Relaxed structures from a DFT study of these cases:
- the reaction O-H* + TiCl4 → O-TiCl3* + HCl at a full inhibitor layer of bis(dimethylamino)dimethylsilane (bound by SiMe2(NMe2)2 + H* → SiC4H12N* + C2H7N; 2.1 per nm²), less one molecule per cell, on amorphous SiO2 with 4.1 OH per nm²
- TiCl4 adsorbed on a full inhibitor layer of bis(dimethylamino)dimethylsilane (bound by SiMe2(NMe2)2 + H* → SiC4H12N* + C2H7N; 2.1 per nm²), less one molecule per cell, on amorphous SiO2 with 4.1 OH per nm²
- the reaction O-[C4H12NSi]* + TiCl4 → O-TiCl3* + [C4H12NSi]Cl at a full inhibitor layer of bis(dimethylamino)dimethylsilane (bound by SiMe2(NMe2)2 + H* → SiC4H12N* + C2H7N; 2.1 per nm²), less one molecule per cell, on amorphous SiO2 with 4.1 OH per nm²
- the reaction O-H* + TiCl4 → O-TiCl3* + HCl at a full inhibitor layer of bis(dimethylamino)dimethylsilane (bound by SiMe2(NMe2)2 + H* → SiC4H12N* + C2H7N; 2.1 per nm²) on amorphous SiO2 with 4.1 OH per nm²
- TiCl4 adsorbed on a full inhibitor layer of bis(dimethylamino)dimethylsilane (bound by SiMe2(NMe2)2 + H* → SiC4H12N* + C2H7N; 2.1 per nm²) on amorphous SiO2 with 4.1 OH per nm²
- the reaction O-[C4H12NSi]* + TiCl4 → O-TiCl3* + [C4H12NSi]Cl at a full inhibitor layer of bis(dimethylamino)dimethylsilane (bound by SiMe2(NMe2)2 + H* → SiC4H12N* + C2H7N; 2.1 per nm²) on amorphous SiO2 with 4.1 OH per nm²

They can include metastable forms and reference structures, such as a clean host or a free molecule. Learned potentials proposed many of the starting structures, and made any amorphous part.

A slab (C8Cl3H33N2O60Si31Ti), relaxed in r2SCAN+rVV10 with the first 34 atoms held:
138
Lattice="12.0481 0 0 -0.1842 12.0409 0 0 0 30" pbc="T T F"
H 6.495 8.504 6
H 1.397 2.37 6.221
H 5.891 4.253 6.189
H 11.44 11.547 6.235
O 0.269 11.591 6.618
O 0.771 2.226 6.933
O 8.161 3.645 7.092
H 10.633 4.226 7.212
Si 6.606 3.958 7.436
Si 6.571 8.685 7.449
Si 0.771 0.764 7.654
O 7.192 10.182 7.744
H 2.94 4.14 7.884
Si 9.444 3.98 8.027
O 5.941 2.668 8.148
O 7.549 7.546 8.092
O 5.076 8.57 8.086
O 2.237 0.405 8.21
O 6.488 5.182 8.481
O 9.145 0.083 8.704
O 11.695 0.874 8.784
O 9.067 5.368 8.81
O 3.884 10.753 8.875
O 9.703 2.679 8.951
Si 7.654 6.183 8.968
Si 7.948 10.878 9.001
Si 3.326 0.06 9.346
Si 10.2 1.178 9.301
Si 4.285 9.267 9.312
O 8.806 9.659 9.647
O 2.968 8.441 9.835
O 6.863 11.426 10.101
O 5.329 9.28 10.562
O 2.308 11.819 10.685
Si 3.011 4.298 9.334
O 3.02 5.894 9.47
O 4.473 1.162 9.66
Si 5.364 2.514 9.664
O 4.377 3.74 9.992
O 1.796 3.616 10.166
O 7.309 6.464 10.516
Si 2.856 7.024 10.58
O 6.544 2.626 10.781
O 10.351 1.102 10.904
Si 9.188 9.479 11.215
O 1.414 6.795 11.293
O 10.668 10.032 11.46
O 11.736 3.265 11.587
O 4.134 7.035 11.593
Si 1.302 3.32 11.684
O 9.014 7.968 11.736
Si 7.096 11.495 11.706
O 9.049 3.168 11.805
Si 4.984 8.398 11.92
O 7.966 0.86 12.027
Si 10.459 2.346 11.951
Si 7.608 2.433 11.991
Si 7.679 7.068 11.96
Si 2.007 0.304 12.13
O 8.149 10.345 12.11
O 1.991 1.938 12.219
O 0.31 11.859 12.33
O 6.417 7.949 12.521
O 1.696 4.583 12.664
O 5.849 11.349 12.727
Si 1.165 6.124 12.752
Si 11.426 10.626 12.754
O 4.001 9.261 12.868
O 8.015 5.915 13.019
O 0.309 9.389 13.233
O 11.689 6.152 13.329
O 2.739 11.621 13.258
O 10.742 1.794 13.433
O 7.043 2.753 13.474
O 1.921 7.177 13.751
O 10.357 11.217 13.836
Si 3.368 10.29 13.949
H 5.05 4.659 14.325
Si 1.144 8.514 14.31
H 7.86 10.191 14.294
Si 5.928 11.317 14.382
Si 10.266 0.669 14.489
Si 8.464 5.82 14.578
O 8.702 0.979 14.772
Si 7.346 1.87 14.833
Si 11.231 6.613 14.836
O 9.658 6.917 14.837
O 9.131 4.392 14.901
O 2.28 9.505 14.869
O 7.119 10.352 14.887
O 4.537 10.735 14.948
O 6.16 0.78 14.952
H 4.419 3.16 15.021
H 4.363 7.2 15.065
C 4.541 4.233 15.193
H 3.544 4.682 15.271
O 0.014 7.936 15.32
H 8.628 3.842 15.54
O 7.207 6.181 15.493
O 11.08 0.759 15.863
O 11.666 5.449 15.897
O 7.37 2.841 16.114
C 4.729 7.373 16.08
H 5.178 8.369 16.105
H 6.571 3.509 16.24
H 1.038 11.369 16.177
N 5.338 4.457 16.412
H 10.549 9.79 16.422
Si 5.979 6.101 16.566
H 8.944 10.498 16.635
H 3.863 7.376 16.747
C 9.941 10.418 17.078
C 1.317 11.405 17.231
H 2.237 12.002 17.303
Si 10.904 0.047 17.359
H 4.452 2.83 17.402
Cl 1.058 3.011 17.433
Ti 0.085 4.958 17.519
C 4.659 3.888 17.584
H 1.561 10.382 17.553
H 3.707 4.387 17.796
H 8.91 1.361 17.89
H 9.837 9.891 18.031
N 0.252 11.993 18.011
C 6.642 6.324 18.278
Cl 1.511 6.44 18.293
H 7.216 7.253 18.317
C 9.822 1.1 18.434
H 5.301 3.963 18.462
H 7.315 5.51 18.558
H 10.31 2.032 18.721
Cl 10.336 4.929 18.78
H 5.85 6.391 19.027
H 9.522 0.577 19.346
C 0.754 0.089 19.413
H 1.663 0.691 19.545
H 11.994 0.59 19.945
H 0.748 11.157 19.895

A slab (C8Cl4H34N2O60Si31Ti), relaxed in r2SCAN+rVV10 with the first 34 atoms held:
140
Lattice="12.0481 0 0 -0.1842 12.0409 0 0 0 27.5" pbc="T T F"
H 6.495 8.504 6
H 1.397 2.37 6.221
H 5.891 4.253 6.189
H 11.44 11.547 6.235
O 0.269 11.591 6.618
O 0.771 2.226 6.933
O 8.161 3.645 7.092
H 10.633 4.226 7.212
Si 6.606 3.958 7.436
Si 6.571 8.685 7.449
Si 0.771 0.764 7.654
O 7.192 10.182 7.743
H 2.94 4.14 7.884
Si 9.444 3.98 8.027
O 5.941 2.668 8.148
O 7.549 7.546 8.092
O 5.076 8.57 8.086
O 2.237 0.405 8.21
O 6.488 5.182 8.481
O 9.145 0.083 8.704
O 11.695 0.874 8.784
O 9.067 5.368 8.81
O 3.884 10.753 8.875
O 9.703 2.679 8.951
Si 7.654 6.183 8.968
Si 7.948 10.878 9
Si 3.326 0.06 9.347
Si 10.2 1.178 9.301
Si 4.285 9.267 9.312
O 8.806 9.659 9.647
O 2.968 8.441 9.835
O 6.863 11.426 10.101
O 5.329 9.28 10.562
O 2.308 11.819 10.685
Si 3.023 4.299 9.333
O 3.035 5.894 9.468
O 4.475 1.163 9.663
Si 5.372 2.511 9.668
O 4.387 3.739 9.996
O 1.807 3.615 10.165
O 7.303 6.46 10.518
Si 2.855 7.024 10.577
O 6.561 2.638 10.785
O 10.339 1.07 10.903
Si 9.186 9.472 11.217
O 1.407 6.784 11.272
O 10.678 9.997 11.455
O 11.741 3.225 11.568
O 4.124 7.042 11.599
Si 1.307 3.311 11.677
O 9.006 7.957 11.734
Si 7.092 11.477 11.716
O 9.082 3.142 11.874
Si 4.963 8.414 11.922
O 7.966 0.852 12.022
Si 10.493 2.285 11.96
Si 7.607 2.412 12.004
Si 7.653 7.093 11.958
Si 1.996 0.295 12.128
O 8.154 10.342 12.094
O 1.99 1.933 12.227
O 0.293 11.857 12.285
O 6.397 7.972 12.516
O 1.658 4.577 12.664
Si 1.136 6.127 12.732
Si 11.432 10.614 12.741
O 5.847 11.366 12.744
O 3.985 9.279 12.863
O 7.92 5.948 13.048
O 0.328 9.395 13.237
O 11.649 6.174 13.28
O 2.696 11.611 13.269
O 10.779 1.783 13.461
O 7.083 2.773 13.493
H 9.317 3.874 13.599
O 1.898 7.156 13.743
H 4.98 5.322 13.849
O 10.373 11.221 13.808
Si 3.351 10.292 13.963
Si 1.135 8.501 14.317
Si 5.927 11.346 14.408
Si 10.289 0.637 14.518
O 9.329 4.263 14.485
Si 8.528 5.678 14.524
O 8.721 0.962 14.756
Si 11.229 6.572 14.821
Si 7.386 1.89 14.862
H 4.793 3.935 14.914
C 4.709 5.023 14.866
O 9.639 6.812 14.908
O 2.297 9.457 14.877
O 7.072 10.34 14.891
O 4.517 10.775 14.938
O 6.192 0.811 14.972
H 0.66 3.143 15.03
H 3.663 5.306 15.008
H 5.788 8.091 14.977
H 7.942 10.608 15.209
O -0.004 7.903 15.31
O 7.398 5.598 15.657
H 2.149 3.745 15.801
O 11.71 5.364 15.782
O 11.079 0.693 15.911
H 1.747 2.003 15.87
C 1.343 3.015 15.865
C 5.566 7.741 15.986
H 7.534 3.754 16.081
Si 5.795 5.914 16.082
O 7.34 2.81 16.174
H 4.537 8.021 16.224
H 6.227 8.304 16.648
Cl 9.621 10.134 16.671
Cl 1.285 11.552 16.982
H 11.847 2.57 17.134
N 0.591 3.23 17.14
H 4.564 3.544 17.183
Si 11.943 4.952 17.328
Ti 11.123 11.631 17.452
H 2.159 5.92 17.595
H 9.677 4.106 17.725
N 5.536 5.344 17.674
C 5.067 4.019 18.026
H 0.87 7.046 18.017
C 1.193 6.003 18.103
C 10.354 4.796 18.236
H 1.712 1.826 18.26
C 1.434 2.876 18.323
H 5.885 3.355 18.333
H 2.323 3.5 18.309
H 9.877 5.781 18.269
H 6.56 6.986 18.509
Cl 10.553 1.286 18.751
C 6.202 5.995 18.791
H 4.362 4.085 18.866
H 7.063 5.41 19.144
H 0.865 3.045 19.236
H 1.341 5.793 19.163
H 10.477 4.448 19.263
Cl 11.465 10.292 19.272
H 5.513 6.114 19.635

A slab (C8Cl4H34N2O60Si31Ti), relaxed in r2SCAN+rVV10 with the first 34 atoms held:
140
Lattice="12.0481 0 0 -0.1842 12.0409 0 0 0 27.5" pbc="T T F"
H 6.495 8.504 6
H 1.397 2.37 6.221
H 5.891 4.253 6.189
H 11.44 11.547 6.235
O 0.269 11.591 6.618
O 0.771 2.226 6.933
O 8.161 3.645 7.092
H 10.633 4.226 7.212
Si 6.606 3.958 7.436
Si 6.571 8.685 7.449
Si 0.771 0.764 7.654
O 7.192 10.182 7.743
H 2.94 4.14 7.884
Si 9.444 3.98 8.027
O 5.941 2.668 8.148
O 7.549 7.546 8.092
O 5.076 8.57 8.086
O 2.237 0.405 8.21
O 6.488 5.182 8.481
O 9.145 0.083 8.704
O 11.695 0.874 8.784
O 9.067 5.368 8.81
O 3.884 10.753 8.875
O 9.703 2.679 8.951
Si 7.654 6.183 8.968
Si 7.948 10.878 9
Si 3.326 0.06 9.347
Si 10.2 1.178 9.301
Si 4.285 9.267 9.312
O 8.806 9.659 9.647
O 2.968 8.441 9.835
O 6.863 11.426 10.101
O 5.329 9.28 10.562
O 2.308 11.819 10.685
Si 3.022 4.294 9.33
O 3.013 5.89 9.466
O 4.472 1.164 9.661
Si 5.366 2.512 9.663
O 4.392 3.748 9.991
O 1.816 3.582 10.146
O 7.312 6.46 10.521
Si 2.849 7.022 10.574
O 6.556 2.618 10.775
O 10.341 1.078 10.899
Si 9.189 9.484 11.224
O 1.402 6.795 11.275
O 11.74 3.259 11.529
O 10.655 10.04 11.535
O 4.131 7.03 11.582
Si 1.31 3.307 11.663
O 9.009 7.969 11.732
Si 7.089 11.487 11.707
O 9.058 3.161 11.831
Si 10.483 2.327 11.916
Si 4.964 8.4 11.917
O 7.969 0.852 12.037
Si 7.598 2.414 11.998
Si 7.66 7.094 11.961
Si 2.007 0.281 12.144
O 8.144 10.345 12.108
O 1.967 1.918 12.221
O 0.32 11.816 12.369
O 6.403 7.976 12.514
O 1.701 4.578 12.626
Si 1.166 6.122 12.737
O 5.844 11.349 12.726
Si 11.403 10.625 12.847
O 3.971 9.255 12.856
O 7.954 5.971 13.061
O 11.706 6.119 13.341
O 2.75 11.609 13.272
O 10.76 1.824 13.403
O 0.225 9.365 13.371
O 7.057 2.772 13.476
H 9.297 3.876 13.563
O 1.933 7.18 13.72
O 10.36 11.274 13.927
Si 3.37 10.272 13.966
Si 1.137 8.469 14.367
H 8.007 10.398 14.43
Si 5.957 11.311 14.383
Si 10.313 0.754 14.541
O 9.298 4.229 14.463
Si 8.573 5.679 14.528
O 8.749 1.075 14.826
O 6.215 0.77 14.948
Si 7.353 1.917 14.864
Si 11.294 6.463 14.904
O 9.709 6.784 14.919
O 2.28 9.486 14.894
O 7.153 10.341 14.871
O 4.577 10.688 14.937
H 4.634 6.265 15.017
H 5.358 7.873 15.05
H 1.469 2.819 15.147
H 2.453 4.274 15.335
O 0.093 7.779 15.402
O 7.448 5.623 15.666
C 5.009 7.049 15.678
O 11.23 0.893 15.84
C 1.877 3.521 15.879
O 11.642 5.236 15.862
H 7.287 3.812 16.046
O 7.181 2.853 16.153
H 11.308 1.772 16.325
H 4.179 7.426 16.278
H 2.576 2.974 16.513
H 7.69 8.576 16.615
Si 6.438 6.474 16.71
Si 0.517 4.317 16.851
Cl 2.841 0.186 17.001
H 9.688 4.026 16.991
H 4.052 4.988 17.097
C 7.455 7.859 17.404
N 11.498 3.061 17.454
H 4.981 3.544 17.538
Cl 11.833 10.185 17.569
C 10.122 3.434 17.793
C 4.74 4.575 17.832
H 1.784 6.196 17.821
H 8.399 7.51 17.825
H 9.513 2.533 17.908
N 5.928 5.4 17.935
C 1.139 5.408 18.219
H 6.908 8.392 18.184
H 1.086 2.026 18.296
Ti 1.758 10.72 18.279
Cl 3.025 8.952 18.383
C 0.042 2.247 18.521
H 11.557 1.294 18.602
H 7.181 3.896 18.747
H 10.069 4.002 18.733
H 0.307 5.898 18.732
H 4.219 4.54 18.797
H 1.716 4.854 18.962
C 6.846 4.922 18.953
H 7.726 5.563 19.01
H -0.004 2.748 19.497
H 6.365 4.927 19.939
Cl 1.576 11.546 20.288

A slab (C8Cl4H34N2O60Si31Ti), relaxed in r2SCAN+rVV10 with the first 34 atoms held:
140
Lattice="12.0481 0 0 -0.1842 12.0409 0 0 0 27.5" pbc="T T F"
H 6.495 8.504 6
H 1.397 2.37 6.221
H 5.891 4.253 6.189
H 11.44 11.547 6.235
O 0.269 11.591 6.618
O 0.771 2.226 6.933
O 8.161 3.645 7.092
H 10.633 4.226 7.212
Si 6.606 3.958 7.436
Si 6.571 8.685 7.449
Si 0.771 0.764 7.654
O 7.192 10.182 7.743
H 2.94 4.14 7.884
Si 9.444 3.98 8.027
O 5.941 2.668 8.148
O 7.549 7.546 8.092
O 5.076 8.57 8.086
O 2.237 0.405 8.21
O 6.488 5.182 8.481
O 9.145 0.083 8.704
O 11.695 0.874 8.784
O 9.067 5.368 8.81
O 3.884 10.753 8.875
O 9.703 2.679 8.951
Si 7.654 6.183 8.968
Si 7.948 10.878 9
Si 3.326 0.06 9.347
Si 10.2 1.178 9.301
Si 4.285 9.267 9.312
O 8.806 9.659 9.647
O 2.968 8.441 9.835
O 6.863 11.426 10.101
O 5.329 9.28 10.562
O 2.308 11.819 10.685
Si 3.019 4.295 9.33
O 3.005 5.889 9.473
O 4.471 1.165 9.661
Si 5.365 2.514 9.663
O 4.391 3.749 9.99
O 1.814 3.578 10.144
O 7.316 6.458 10.523
Si 2.845 7.024 10.58
O 6.555 2.622 10.774
O 10.339 1.076 10.9
Si 9.191 9.485 11.223
O 1.398 6.801 11.284
O 11.74 3.257 11.53
O 10.659 10.039 11.528
O 4.129 7.032 11.585
Si 1.309 3.307 11.661
O 9.01 7.97 11.733
Si 7.089 11.487 11.707
O 9.061 3.161 11.828
Si 10.483 2.325 11.918
Si 4.966 8.4 11.916
O 7.96 0.855 12.042
Si 7.598 2.42 11.996
Si 7.663 7.094 11.963
Si 2.009 0.282 12.144
O 8.149 10.349 12.107
O 1.968 1.92 12.221
O 0.323 11.815 12.372
O 6.405 7.976 12.513
O 1.698 4.58 12.622
Si 1.162 6.123 12.745
O 5.842 11.337 12.722
Si 11.404 10.623 12.842
O 3.981 9.258 12.86
O 7.955 5.975 13.068
O 2.757 11.613 13.269
O 10.758 1.823 13.406
O 11.706 6.116 13.36
O 0.224 9.363 13.369
O 7.066 2.787 13.476
H 9.302 3.884 13.57
O 1.93 7.178 13.73
O 10.354 11.271 13.917
Si 3.371 10.274 13.964
Si 1.136 8.472 14.37
H 8.01 10.405 14.441
Si 5.957 11.314 14.378
Si 10.313 0.748 14.54
O 9.302 4.237 14.471
Si 8.573 5.685 14.537
O 8.748 1.072 14.826
O 6.209 0.781 14.918
Si 7.356 1.921 14.856
H 4.639 6.074 14.935
Si 11.292 6.475 14.922
O 9.706 6.793 14.929
O 2.286 9.483 14.885
O 7.153 10.352 14.877
O 4.577 10.693 14.944
H 5.218 7.739 15
H 1.438 2.876 15.075
H 2.446 4.309 15.303
O 0.091 7.795 15.412
C 4.922 6.883 15.614
O 7.448 5.624 15.675
O 11.232 0.869 15.838
C 1.866 3.544 15.827
O 11.633 5.255 15.893
H 7.295 3.804 16.056
O 7.183 2.845 16.154
H 4.042 7.182 16.185
H 11.33 1.742 16.327
H 2.566 2.962 16.428
H 7.477 8.6 16.606
Si 6.362 6.417 16.687
Cl 2.549 0.163 16.794
Si 0.527 4.316 16.845
H 9.7 3.965 16.968
H 4.038 4.828 17.067
C 7.268 7.871 17.392
N 11.527 3.043 17.451
H 5.021 3.425 17.522
C 10.144 3.396 17.782
C 4.739 4.448 17.809
H 1.818 6.173 17.833
H 8.223 7.588 17.841
H 9.552 2.485 17.913
N 5.892 5.321 17.909
Cl 5.724 11.878 18.073
C 1.175 5.38 18.224
H 6.667 8.37 18.155
Cl 3.471 9.116 18.236
H 1.134 2.055 18.322
Ti 3.648 11.285 18.285
C 0.082 2.254 18.533
H 11.623 1.289 18.617
H 7.194 3.873 18.742
H 10.077 3.98 18.711
H 4.216 4.399 18.772
H 0.351 5.862 18.757
H 1.758 4.809 18.95
C 6.823 4.889 18.935
H 7.681 5.561 18.987
H 0.012 2.768 19.501
H 6.34 4.888 19.92
Cl 2.944 11.989 20.224

A slab (C8Cl4H34N2O60Si31Ti), relaxed in r2SCAN+rVV10 with the first 34 atoms held:
140
Lattice="12.0481 0 0 -0.1842 12.0409 0 0 0 27.5" pbc="T T F"
H 6.495 8.504 6
H 1.397 2.37 6.221
H 5.891 4.253 6.189
H 11.44 11.547 6.235
O 0.269 11.591 6.618
O 0.771 2.226 6.933
O 8.161 3.645 7.092
H 10.633 4.226 7.212
Si 6.606 3.958 7.436
Si 6.571 8.685 7.449
Si 0.771 0.764 7.654
O 7.192 10.182 7.743
H 2.94 4.14 7.884
Si 9.444 3.98 8.027
O 5.941 2.668 8.148
O 7.549 7.546 8.092
O 5.076 8.57 8.086
O 2.237 0.405 8.21
O 6.488 5.182 8.481
O 9.145 0.083 8.704
O 11.695 0.874 8.784
O 9.067 5.368 8.81
O 3.884 10.753 8.875
O 9.703 2.679 8.951
Si 7.654 6.183 8.968
Si 7.948 10.878 9
Si 3.326 0.06 9.347
Si 10.2 1.178 9.301
Si 4.285 9.267 9.312
O 8.806 9.659 9.647
O 2.968 8.441 9.835
O 6.863 11.426 10.101
O 5.329 9.28 10.562
O 2.308 11.819 10.685
Si 3.013 4.297 9.332
O 3.036 5.893 9.46
O 4.474 1.16 9.659
Si 5.364 2.513 9.666
O 4.377 3.738 9.992
O 1.796 3.618 10.164
O 7.297 6.469 10.511
Si 2.863 7.021 10.569
O 6.534 2.625 10.794
O 10.347 1.089 10.904
Si 9.177 9.466 11.219
O 1.417 6.8 11.263
O 10.662 10.003 11.473
O 11.724 3.261 11.567
O 4.136 7.039 11.587
Si 1.29 3.322 11.678
Si 7.09 11.497 11.706
O 9.044 3.156 11.776
O 8.995 7.958 11.751
Si 10.453 2.342 11.938
Si 4.978 8.401 11.922
O 7.959 0.862 12.033
Si 7.603 2.435 12
Si 7.66 7.057 11.963
Si 1.996 0.3 12.128
O 8.145 10.347 12.11
O 1.969 1.934 12.217
O 0.299 11.843 12.312
O 6.409 7.95 12.526
O 1.653 4.592 12.655
Si 1.135 6.141 12.719
O 5.839 11.358 12.724
Si 11.435 10.602 12.754
O 4.009 9.262 12.884
O 7.944 5.877 13.007
O 11.642 6.232 13.225
O 0.318 9.381 13.25
O 2.714 11.605 13.26
O 10.763 1.781 13.422
O 7.071 2.774 13.493
H 4.938 5.521 13.621
O 1.907 7.162 13.74
O 10.374 11.195 13.849
Si 3.35 10.281 13.957
Si 1.131 8.487 14.329
H 7.861 10.207 14.283
Si 5.937 11.339 14.379
Si 10.255 0.648 14.451
H 4.872 3.971 14.452
O 9.327 4.175 14.489
Si 8.537 5.6 14.49
C 4.7 5.042 14.574
O 8.71 0.953 14.74
H 3.635 5.199 14.755
Si 11.224 6.551 14.792
Si 7.379 1.892 14.853
O 9.624 6.771 14.851
O 2.279 9.478 14.886
O 7.115 10.357 14.872
O 4.527 10.769 14.945
O 6.191 0.794 14.959
H 10.17 4.172 14.966
H 5.837 8.113 15.156
O -0.009 7.872 15.308
H 1.963 3.531 15.361
O 7.349 5.543 15.565
O 11.637 5.275 15.67
H 0.59 2.539 15.835
O 11.06 0.739 15.87
Si 5.72 5.782 15.935
H 7.474 3.731 16.124
C 5.499 7.615 16.067
O 7.365 2.771 16.188
C 1.338 3.24 16.211
H 4.447 7.869 16.225
H 2.374 6.3 16.529
H 3.808 11.644 16.539
H 4.224 3.435 16.644
H 1.963 2.702 16.923
Si 0.537 4.739 16.946
H 6.071 8.051 16.889
H 10.239 3.239 17.044
N 5.411 4.99 17.414
C 1.775 6.044 17.407
Cl 3.228 0.094 17.459
Ti 11.029 0.076 17.531
Cl 11.581 10.068 17.48
C 4.713 3.729 17.571
H 1.299 6.958 17.766
H 5.397 2.922 17.857
H 9.405 4.557 17.879
C 10.218 3.82 17.97
Cl 8.944 0.054 18.165
N 11.498 4.446 18.229
H 2.476 5.696 18.169
H 3.941 3.808 18.348
H 6.654 6.323 18.467
C 6.11 5.389 18.62
H 9.948 3.129 18.776
Cl 0.19 1.237 18.932
H 6.834 4.624 18.932
H 5.411 5.541 19.452
C 11.601 4.996 19.564
H 0.517 5.483 19.709
H 10.814 5.737 19.761
H 11.507 4.204 20.318

A slab (C8Cl3H33N2O60Si31Ti), relaxed in r2SCAN+rVV10 with the first 34 atoms held:
138
Lattice="12.0481 0 0 -0.1842 12.0409 0 0 0 27.5" pbc="T T F"
H 6.495 8.504 6
H 1.397 2.37 6.221
H 5.891 4.253 6.189
H 11.44 11.547 6.235
O 0.269 11.591 6.618
O 0.771 2.226 6.933
O 8.161 3.645 7.092
H 10.633 4.226 7.212
Si 6.606 3.958 7.436
Si 6.571 8.685 7.449
Si 0.771 0.764 7.654
O 7.192 10.182 7.743
H 2.94 4.14 7.884
Si 9.444 3.98 8.027
O 5.941 2.668 8.148
O 7.549 7.546 8.092
O 5.076 8.57 8.086
O 2.237 0.405 8.21
O 6.488 5.182 8.481
O 9.145 0.083 8.704
O 11.695 0.874 8.784
O 9.067 5.368 8.81
O 3.884 10.753 8.875
O 9.703 2.679 8.951
Si 7.654 6.183 8.968
Si 7.948 10.878 9
Si 3.326 0.06 9.347
Si 10.2 1.178 9.301
Si 4.285 9.267 9.312
O 8.806 9.659 9.647
O 2.968 8.441 9.835
O 6.863 11.426 10.101
O 5.329 9.28 10.562
O 2.308 11.819 10.685
Si 3.014 4.298 9.332
O 3.027 5.894 9.464
O 4.472 1.162 9.659
Si 5.363 2.514 9.665
O 4.379 3.742 9.991
O 1.799 3.614 10.164
O 7.309 6.462 10.517
Si 2.859 7.024 10.574
O 6.531 2.622 10.795
O 10.345 1.089 10.903
Si 9.181 9.47 11.217
O 1.414 6.801 11.275
O 10.669 10.004 11.456
O 11.726 3.264 11.56
O 4.135 7.039 11.588
Si 1.292 3.321 11.677
Si 7.091 11.498 11.707
O 9.044 3.164 11.766
O 9.002 7.964 11.752
Si 10.451 2.35 11.926
Si 4.978 8.403 11.923
O 7.958 0.864 12.044
Si 7.605 2.438 11.999
Si 7.67 7.059 11.967
Si 2 0.299 12.13
O 8.153 10.353 12.108
O 1.969 1.934 12.22
O 0.301 11.847 12.316
O 6.41 7.943 12.524
O 1.653 4.589 12.657
Si 1.136 6.138 12.73
Si 11.434 10.604 12.741
O 5.842 11.352 12.723
O 4.002 9.261 12.88
O 7.979 5.894 13.023
O 0.31 9.384 13.25
O 11.647 6.219 13.259
O 2.716 11.609 13.262
O 10.749 1.791 13.412
O 7.092 2.792 13.494
H 4.949 5.524 13.536
O 1.906 7.164 13.747
O 10.356 11.199 13.822
Si 3.363 10.288 13.965
Si 1.135 8.496 14.326
H 7.888 10.252 14.304
Si 10.248 0.651 14.43
H 4.92 3.972 14.365
Si 5.931 11.342 14.384
O 9.338 4.175 14.526
C 4.719 5.038 14.487
Si 8.555 5.605 14.511
H 3.648 5.166 14.661
O 8.719 0.971 14.777
Si 11.25 6.556 14.826
O 6.192 0.808 14.936
Si 7.378 1.903 14.854
O 9.648 6.76 14.908
O 2.279 9.486 14.882
O 7.128 10.38 14.881
O 4.536 10.763 14.945
H 10.18 4.156 15
H 5.886 8.14 15.093
O -0.004 7.901 15.322
O 7.344 5.551 15.564
O 11.726 5.299 15.715
O 11.1 0.725 15.825
Si 5.701 5.803 15.861
C 5.472 7.635 15.967
H 4.408 7.879 16.03
H 7.449 3.74 16.132
O 7.333 2.78 16.192
H 1.625 3.167 16.404
H 4.152 3.487 16.531
H 2.469 6.084 16.826
H 5.961 8.074 16.839
H 0.015 2.653 16.877
C 0.853 3.287 17.168
Cl 10.199 9.987 17.211
Si 0.293 5.049 17.263
N 5.32 5.036 17.337
Ti 11.264 11.884 17.328
C 4.582 3.798 17.482
Cl 1.366 11.515 17.456
H 9.99 3.648 17.597
C 1.693 6.224 17.584
H 1.387 7.271 17.56
H 5.225 2.983 17.837
H 9.04 5.125 17.835
H 1.245 2.923 18.118
H 3.761 3.922 18.201
C 9.851 4.511 18.253
N 11.081 5.271 18.392
H 6.486 6.394 18.444
C 5.915 5.474 18.584
H 2.156 6.024 18.553
H 10.164 7.12 18.885
H 6.598 4.714 18.989
Cl 10.723 0.959 19.065
H 9.515 4.126 19.223
H 5.146 5.667 19.344
C 10.926 6.421 19.26
H 11.865 6.965 19.356
H 10.618 6.102 20.263
